Relaxed surfaces of CaSc3Ni8 (R3m)

Miller indices refer to the conventional cell with roughly a = 4.9 Å, c = 24.2 Å. A slab's termination, or an adsorbate's site, needn't be the most stable one. Unless it was free, the lattice is the bulk crystal's, which may come from another functional.

A (0001) slab (4 Ca, 32 Ni and 12 Sc atoms), relaxed in r2SCAN with the first 22 atoms held:
48
Lattice="4.8851 0 0 0 8.4613 0 0 0 30.9817" pbc="T T F"
Ni 0 1.395 12.953
Ni 1.234 3.533 12.953
Ni 3.651 3.533 12.953
Ni 2.443 5.626 12.953
Ni 1.208 7.764 12.953
Ni 3.677 7.764 12.953
Sc 2.443 1.41 14.477
Sc 0 5.641 14.477
Ni 0 0 14.994
Ni 2.443 4.231 14.994
Ca 0 2.82 15.491
Ca 2.443 7.051 15.491
Ni 1.212 0.699 17.048
Ni 3.674 0.699 17.048
Ni 2.443 2.832 17.048
Ni 1.231 4.93 17.048
Ni 3.654 4.93 17.048
Ni 0 7.062 17.048
Sc 0 2.82 18.502
Sc 2.443 7.051 18.502
Ni 2.443 1.41 18.99
Ni 0 5.641 18.99
Ca 0 8.448 7.366
Ni 2.443 8.46 9.111
Ni 1.225 2.04 9.162
Ni 3.66 2.04 9.162
Ni 0 4.256 9.156
Ni 1.186 6.384 9.156
Ni 3.699 6.384 9.156
Sc 2.443 4.234 10.211
Sc 0 8.449 10.492
Ni 0 2.821 11.018
Ni 2.443 7.055 11.033
Sc 2.443 1.454 11.514
Sc 0 5.59 11.492
Sc 0 0.022 19.46
Sc 2.443 4.206 19.484
Ni 2.443 0.007 20.915
Ni 1.231 6.34 20.903
Ni 3.654 6.34 20.903
Ni 1.225 2.12 20.964
Ni 3.66 2.12 20.964
Ni 0 4.224 20.957
Sc 2.443 4.444 22.422
Sc 0 8.239 22.388
Ni 2.443 7.185 22.832
Ni 0 2.732 22.85
Ca 2.443 1.456 23.885

A (0001) slab (2 Ca, 16 Ni and 6 Sc atoms), relaxed in r2SCAN with the first 10 atoms held:
24
Lattice="4.8851 0 0 -2.4426 4.2307 0 0 0 30.4846" pbc="T T F"
Ni 0 1.395 12.953
Ni -1.234 3.533 12.953
Ni 1.234 3.533 12.953
Sc 2.443 1.41 14.477
Ni 0 0 14.994
Ca 0 2.82 15.491
Ni 1.212 0.699 17.048
Ni 3.674 0.699 17.048
Ni 2.443 2.832 17.048
Sc 0 2.82 18.502
Ca 0 0 7.358
Ni 2.443 0.024 9.125
Ni 1.242 2.104 9.125
Ni 3.643 2.104 9.125
Sc 0 0 10.478
Ni 0 2.82 11.012
Sc 2.443 1.41 11.518
Ni 2.443 1.41 18.988
Sc 0 0 19.477
Ni -1.214 2.12 20.919
Ni 1.214 2.12 20.919
Ni 0 4.222 20.919
Sc 0 0 22.412
Ni 0 2.82 22.807

A (10-11) slab (3 Ca, 24 Ni and 9 Sc atoms), relaxed in r2SCAN with the first 12 atoms held:
36
Lattice="4.8851 0 0 -2.4426 8.1045 0 0 0 26.7386" pbc="T T F"
Ni 2.443 3.689 11.676
Sc 0 7.348 12.462
Ni 1.212 1.9 12.714
Ni 3.674 1.9 12.714
Ni 2.443 5.85 12.741
Sc 0 4.426 12.978
Ni 2.443 8.103 13.76
Sc 2.443 3.698 14.539
Ni 0 2.265 14.78
Ni -1.234 6.214 14.802
Ni 1.234 6.214 14.802
Ca 2.443 0.733 15.062
Ni 0 2.96 7.864
Sc 2.443 6.746 8.269
Ni 1.213 1.094 8.642
Ni 3.672 1.094 8.642
Ni 0 5.127 8.612
Sc 2.443 3.607 8.721
Ni 0 7.338 9.532
Sc 0 2.962 10.381
Ni 2.443 1.517 10.633
Ni -1.224 5.488 10.61
Ni 1.224 5.488 10.61
Ca 2.443 8.094 10.926
Ni 0 4.412 15.847
Sc 0 0.105 16.772
Ni 1.206 2.618 16.936
Ni 3.679 2.618 16.936
Ni 0 6.603 16.853
Sc 2.443 5.198 17.08
Ni 2.443 0.775 18.02
Sc 0 4.44 18.657
Ni 2.443 3.159 18.841
Ni -1.258 6.913 18.777
Ni 1.258 6.913 18.777
Ca 0 1.311 19.771

A (01-15) slab (4 Ca, 32 Ni and 12 Sc atoms), relaxed in r2SCAN with the first 18 atoms held:
48
Lattice="4.8851 0 0 2.4426 10.6495 0 0 0 27.4931" pbc="T T F"
Ca 2.443 5.045 11.858
Ni 2.443 9.535 12.061
Sc 4.885 3.351 12.243
Ni 1.234 0.814 12.814
Ni 3.651 0.814 12.814
Ni 4.885 6.22 12.88
Sc 4.885 8.976 13.449
Ni 2.443 2.805 13.642
Sc 2.443 7.301 13.851
Ni 2.443 10.048 14.416
Ni 1.231 4.808 14.478
Ni 3.654 4.808 14.478
Ca 4.885 2.244 15.028
Ni 4.885 6.734 15.232
Sc 2.443 0.55 15.413
Ni 3.651 8.662 15.984
Ni 6.119 8.662 15.984
Ni 2.443 3.418 16.051
Sc 4.885 2.512 7.742
Ca 4.885 8.021 7.905
Ni 4.885 5.109 8.259
Ni 3.625 10.588 8.347
Ni 6.145 10.588 8.347
Ni 2.443 1.768 8.955
Sc 2.443 5.944 9.024
Ni 2.443 8.938 9.636
Ni 1.2 3.621 9.749
Ni 3.686 3.621 9.749
Sc 4.885 1.085 10.35
Ni 4.885 5.67 10.482
Sc 4.885 9.939 10.587
Ni 3.676 7.603 11.243
Ni 6.095 7.603 11.243
Ni 2.443 2.19 11.274
Sc 2.443 6.22 16.626
Ni 2.443 10.635 16.763
Sc 4.885 4.531 16.976
Ni 4.885 7.326 17.525
Ni 1.22 2.015 17.601
Ni 3.666 2.015 17.601
Ni 2.443 3.935 18.385
Sc 2.443 8.545 18.565
Ni 4.885 0.599 19
Ni 3.669 5.862 18.969
Ni 6.101 5.862 18.969
Sc 4.885 3.234 19.581
Ca 2.443 0.189 19.74
Ni 4.885 7.798 19.731
